Relaxed structures: F-43m ZnSe(100) on Cmcm BaZnOS(010)

6 cells of ZnSe(100) on 4 of BaZnOS(010), with [011] along [100]; the film is strained by +1.8% and −1.5% in the plane and −0.1% along its normal. The learned potential PET-MAD placed the film on the substrate, for up to three pairs of terminations. DFT then relaxed up to 6 Å on each side of the interface, with the rest of the substrate held and the rest of the film rigid, and the same atoms of each slab alone.

The strained slab of F-43m ZnSe(100) alone (42 Se and 42 Zn atoms), relaxed in r2SCAN+rVV10:
84
Lattice="-7.8639 0 0 -3.932 -12.1887 0 0 0 30.72" pbc="T T F"
Zn -5.901 -9.645 6.7
Zn -1.969 -5.582 6.701
Zn -5.901 -1.519 6.701
Se -8.138 -9.646 6.848
Se -3.664 -9.646 6.848
Se -7.596 -5.583 6.849
Se -4.206 -5.583 6.849
Se -8.138 -1.52 6.849
Se -3.664 -1.52 6.848
Zn -7.865 -11.677 8.283
Zn -3.934 -11.677 8.283
Zn -7.866 -7.615 8.284
Zn -3.933 -7.615 8.283
Zn -7.865 -3.552 8.283
Zn -3.934 -3.552 8.284
Se -9.831 -11.695 9.742
Se -5.899 -11.662 9.742
Se -9.831 -7.6 9.743
Se -5.899 -7.632 9.742
Se -1.967 -3.569 9.742
Se -5.899 -3.537 9.742
Zn -9.828 -9.648 11.108
Zn -5.896 -9.647 11.126
Zn -5.896 -5.585 11.108
Zn -1.964 -5.584 11.126
Zn -5.896 -1.521 11.126
Zn -1.964 -1.522 11.108
Se -7.862 -9.649 12.555
Se -3.93 -9.649 12.555
Se -7.862 -5.586 12.555
Se -3.93 -5.586 12.555
Se -7.862 -1.523 12.555
Se -3.93 -1.523 12.555
Zn -7.863 -11.681 13.936
Zn -3.931 -11.681 13.936
Zn -7.863 -7.618 13.936
Zn -3.931 -7.618 13.936
Zn -7.863 -3.555 13.936
Zn -3.931 -3.555 13.936
Se -9.828 -11.68 15.375
Se -5.896 -11.68 15.375
Se -9.828 -7.617 15.375
Se -5.896 -7.617 15.375
Se -5.896 -3.555 15.375
Se -1.964 -3.555 15.375
Zn -9.829 -9.649 16.756
Zn -5.897 -9.649 16.756
Zn -5.897 -5.586 16.756
Zn -1.965 -5.586 16.756
Zn -5.897 -1.523 16.756
Zn -1.965 -1.523 16.756
Se -7.862 -9.649 18.195
Se -3.93 -9.649 18.195
Se -7.862 -5.586 18.195
Se -3.93 -5.586 18.195
Se -7.862 -1.523 18.195
Se -3.93 -1.523 18.195
Zn -7.863 -11.681 19.575
Zn -3.931 -11.681 19.575
Zn -7.863 -7.618 19.575
Zn -3.931 -7.618 19.575
Zn -7.863 -3.555 19.575
Zn -3.931 -3.555 19.575
Se -9.838 -11.681 21.016
Se -5.888 -11.682 21.015
Se -9.82 -7.619 21.015
Se -5.906 -7.618 21.016
Se -5.888 -3.556 21.015
Se -1.974 -3.555 21.016
Zn -9.83 -9.65 22.413
Zn -5.897 -9.65 22.41
Zn -5.898 -5.587 22.413
Zn -1.966 -5.587 22.41
Zn -5.897 -1.524 22.41
Zn -1.966 -1.524 22.413
Se -7.862 -9.862 23.897
Se -3.933 -9.434 23.898
Se -3.931 -5.799 23.897
Se -7.865 -5.371 23.898
Se -7.862 -1.736 23.897
Se -3.933 -1.308 23.898
Zn -3.936 -11.679 24
Zn -7.868 -7.616 24
Zn -3.936 -3.553 24

The interface (24 Ba, 24 O, 24 S, 42 Se and 66 Zn atoms), relaxed in r2SCAN+rVV10:
180
Lattice="-7.8639 0 0 -3.932 -12.1887 0 0 0 51.84" pbc="T T F"
S -9.831 -10.664 6.504
S -5.899 -10.664 6.504
S -5.899 -4.57 6.504
S -1.967 -4.57 6.504
Zn -7.866 -10.667 7.671
Zn -3.934 -10.667 7.671
Ba -9.828 -7.621 7.672
Ba -5.896 -7.621 7.672
Zn -7.866 -4.573 7.671
Zn -3.934 -4.573 7.671
Ba -5.896 -1.527 7.672
Ba -1.965 -1.527 7.672
O -7.868 -9.116 8.966
O -3.936 -9.116 8.966
O -7.867 -6.131 8.955
O -3.935 -6.131 8.955
O -7.868 -3.021 8.966
O -3.936 -3.021 8.966
O -7.867 -0.036 8.955
O -3.935 -0.036 8.955
Ba -9.826 -10.663 10.309
Ba -5.894 -10.663 10.309
Zn -7.864 -7.619 10.254
Zn -3.932 -7.619 10.254
Ba -5.894 -4.569 10.309
Ba -1.962 -4.569 10.309
Zn -7.864 -1.524 10.254
Zn -3.932 -1.524 10.254
S -9.83 -7.618 11.449
S -5.898 -7.618 11.449
S -5.898 -1.524 11.449
S -1.966 -1.524 11.449
S -7.864 -10.665 12.901
S -3.932 -10.665 12.901
S -7.864 -4.571 12.901
S -3.932 -4.571 12.901
Ba -7.864 -7.618 14.013
Ba -3.932 -7.618 14.013
Ba -7.864 -1.524 14.013
Ba -3.932 -1.524 14.013
Zn -9.83 -10.665 14.121
Zn -5.898 -10.665 14.121
Zn -5.898 -4.571 14.121
Zn -1.966 -4.571 14.121
O -9.83 -9.142 15.384
O -5.898 -9.142 15.384
O -5.898 -6.094 15.384
O -1.966 -6.094 15.384
O -5.898 -3.047 15.384
O -1.966 -3.047 15.384
O -5.898 0 15.384
O -1.966 0 15.384
Zn -9.83 -7.618 16.648
Zn -5.898 -7.618 16.648
Zn -5.898 -1.524 16.648
Zn -1.966 -1.524 16.648
Ba -7.864 -10.665 16.756
Ba -3.932 -10.665 16.756
Ba -7.864 -4.571 16.756
Ba -3.932 -4.571 16.756
S -7.864 -7.618 17.868
S -3.932 -7.618 17.868
S -7.864 -1.524 17.868
S -3.932 -1.524 17.868
S -5.907 -4.57 19.267
S -1.95 -4.57 19.299
S -9.831 -10.661 19.367
S -5.899 -10.668 19.366
Ba -9.816 -7.63 20.439
Ba -5.9 -7.633 20.422
Zn -3.943 -4.57 20.444
Ba -5.899 -1.507 20.422
Ba -1.952 -1.509 20.439
Zn -7.85 -4.57 20.503
Zn -7.868 -10.669 20.607
Zn -3.937 -10.66 20.607
O -3.949 -6.095 21.709
O -3.948 -3.046 21.71
O -7.867 -9.124 21.843
O -7.827 -6.112 21.756
O -7.827 -3.03 21.757
O -7.866 -0.017 21.841
O -3.92 -9.136 21.878
O -3.918 -0.006 21.877
Ba -5.905 -4.57 23.015
Ba -2.013 -4.569 23.004
Zn -7.838 -7.611 23.108
Zn -3.95 -7.547 23.069
Zn -3.949 -1.593 23.069
Zn -7.838 -1.53 23.108
Ba -5.952 -10.687 23.245
Ba -9.884 -10.641 23.243
S -5.83 -7.566 24.336
S -9.826 -7.342 24.251
S -1.962 -1.797 24.251
S -5.83 -1.574 24.336
Se -4.087 -4.57 25.569
Se -4.062 -11.576 25.662
Se -7.996 -9.753 25.661
Zn -9.057 -7.639 26.496
Zn -5.138 -6.51 26.456
Zn -5.138 -2.63 26.456
Zn -1.193 -1.502 26.496
Zn -9.046 -10.707 27.446
Zn -5.112 -10.623 27.448
Se -7.107 -6.625 27.913
Se -7.107 -2.515 27.913
Se -3.053 -6.832 27.987
Se -3.053 -2.308 27.987
Se -6.999 -10.686 28.804
Se -10.93 -10.642 28.806
Zn -3.006 -4.57 29.285
Zn -7.033 -4.57 29.397
Zn -6.945 -8.378 29.612
Zn -6.946 -0.763 29.613
Zn -3.004 -8.414 29.787
Zn -3.005 -0.725 29.786
Se -4.999 -4.57 30.84
Se -8.975 -4.57 30.91
Se -8.869 -8.576 31.104
Se -5.024 -8.579 31.089
Se -5.024 -0.56 31.089
Se -1.006 -0.563 31.104
Zn -8.931 -10.664 32.41
Zn -5 -10.664 32.41
Zn -8.931 -6.601 32.41
Zn -5 -6.601 32.41
Zn -5 -2.538 32.41
Zn -1.068 -2.538 32.41
Se -10.897 -10.664 33.849
Se -6.965 -10.664 33.849
Se -6.965 -6.601 33.849
Se -3.033 -6.601 33.849
Se -6.965 -2.538 33.849
Se -3.033 -2.538 33.849
Zn -6.966 -8.633 35.23
Zn -3.034 -8.633 35.23
Zn -6.966 -4.57 35.23
Zn -3.034 -4.57 35.23
Zn -6.966 -0.507 35.23
Zn -3.034 -0.507 35.23
Se -8.931 -8.632 36.669
Se -4.999 -8.632 36.669
Se -8.931 -4.569 36.669
Se -4.999 -4.569 36.669
Se -4.999 -0.507 36.669
Se -1.067 -0.507 36.669
Zn -8.931 -10.664 38.05
Zn -5 -10.664 38.05
Zn -8.931 -6.601 38.05
Zn -5 -6.601 38.05
Zn -5 -2.538 38.05
Zn -1.068 -2.538 38.05
Se -10.897 -10.664 39.489
Se -6.965 -10.664 39.489
Se -6.965 -6.601 39.489
Se -3.033 -6.601 39.489
Se -6.965 -2.538 39.489
Se -3.033 -2.538 39.489
Zn -3.032 -8.652 40.864
Zn -6.966 -8.613 40.859
Zn -6.964 -4.589 40.864
Zn -3.034 -4.55 40.859
Zn -6.966 -0.487 40.859
Zn -3.032 -0.526 40.864
Se -8.927 -8.632 42.32
Se -5.002 -8.626 42.317
Se -8.934 -4.563 42.317
Se -4.995 -4.569 42.32
Se -5.002 -0.5 42.317
Se -1.063 -0.506 42.32
Zn -8.459 -10.659 43.615
Zn -5.475 -10.656 43.605
Zn -9.407 -6.593 43.605
Zn -4.527 -6.596 43.615
Zn -8.459 -2.533 43.615
Zn -5.475 -2.53 43.605
Se -6.965 -10.678 45.346
Se -3.033 -6.615 45.346
Se -6.965 -2.552 45.346

The strained slab of F-43m ZnSe(100) alone (42 Se and 42 Zn atoms), relaxed in r2SCAN+rVV10:
84
Lattice="-7.8639 0 0 -3.932 -12.1887 0 0 0 33.6" pbc="T T F"
Se -8.936 -8.633 6.701
Se -5.006 -4.571 6.701
Se -1.074 -0.509 6.7
Zn -4.994 -11.184 8.414
Zn -8.93 -10.143 8.419
Zn -8.926 -7.119 8.415
Zn -4.998 -6.081 8.419
Zn -4.992 -3.057 8.415
Zn -1.064 -2.019 8.418
Se -10.898 -10.659 9.761
Se -6.96 -10.662 9.757
Se -6.966 -6.596 9.762
Se -3.029 -6.597 9.758
Se -6.96 -2.534 9.758
Se -3.032 -2.532 9.76
Zn -6.927 -8.629 11.155
Zn -3.059 -8.626 11.158
Zn -6.991 -4.563 11.157
Zn -2.995 -4.565 11.154
Zn -6.928 -0.502 11.155
Zn -3.06 -0.501 11.157
Se -8.926 -8.631 12.573
Se -4.995 -8.631 12.607
Se -8.926 -4.568 12.607
Se -4.993 -4.569 12.573
Se -4.995 -0.506 12.607
Se -1.062 -0.506 12.573
Zn -8.922 -10.663 13.964
Zn -4.99 -10.663 13.964
Zn -8.922 -6.6 13.964
Zn -4.99 -6.6 13.964
Zn -4.99 -2.537 13.964
Zn -1.058 -2.537 13.964
Se -10.888 -10.662 15.403
Se -6.956 -10.662 15.403
Se -6.956 -6.6 15.403
Se -3.024 -6.6 15.403
Se -6.956 -2.537 15.403
Se -3.024 -2.537 15.403
Zn -6.956 -8.631 16.784
Zn -3.025 -8.631 16.784
Zn -6.957 -4.568 16.784
Zn -3.025 -4.568 16.784
Zn -6.957 -0.505 16.784
Zn -3.025 -0.505 16.784
Se -8.922 -8.631 18.223
Se -4.99 -8.631 18.223
Se -8.922 -4.568 18.223
Se -4.99 -4.568 18.223
Se -4.99 -0.505 18.223
Se -1.058 -0.505 18.223
Zn -8.922 -10.663 19.604
Zn -4.99 -10.663 19.604
Zn -8.922 -6.6 19.604
Zn -4.99 -6.6 19.604
Zn -4.99 -2.537 19.604
Zn -1.058 -2.537 19.604
Se -10.888 -10.662 21.043
Se -6.956 -10.662 21.043
Se -6.956 -6.6 21.043
Se -3.024 -6.6 21.043
Se -6.956 -2.537 21.043
Se -3.024 -2.537 21.043
Zn -3.023 -8.65 22.418
Zn -6.957 -8.612 22.413
Zn -6.955 -4.587 22.418
Zn -3.025 -4.549 22.413
Zn -6.957 -0.486 22.413
Zn -3.023 -0.524 22.418
Se -8.918 -8.631 23.874
Se -4.993 -8.624 23.872
Se -8.925 -4.561 23.872
Se -4.986 -4.568 23.874
Se -4.993 -0.499 23.872
Se -1.054 -0.505 23.874
Zn -8.45 -10.657 25.169
Zn -5.466 -10.654 25.159
Zn -9.398 -6.591 25.159
Zn -4.518 -6.595 25.169
Zn -8.45 -2.532 25.169
Zn -5.466 -2.529 25.159
Se -6.956 -10.676 26.9
Se -3.024 -6.613 26.9
Se -6.956 -2.551 26.9
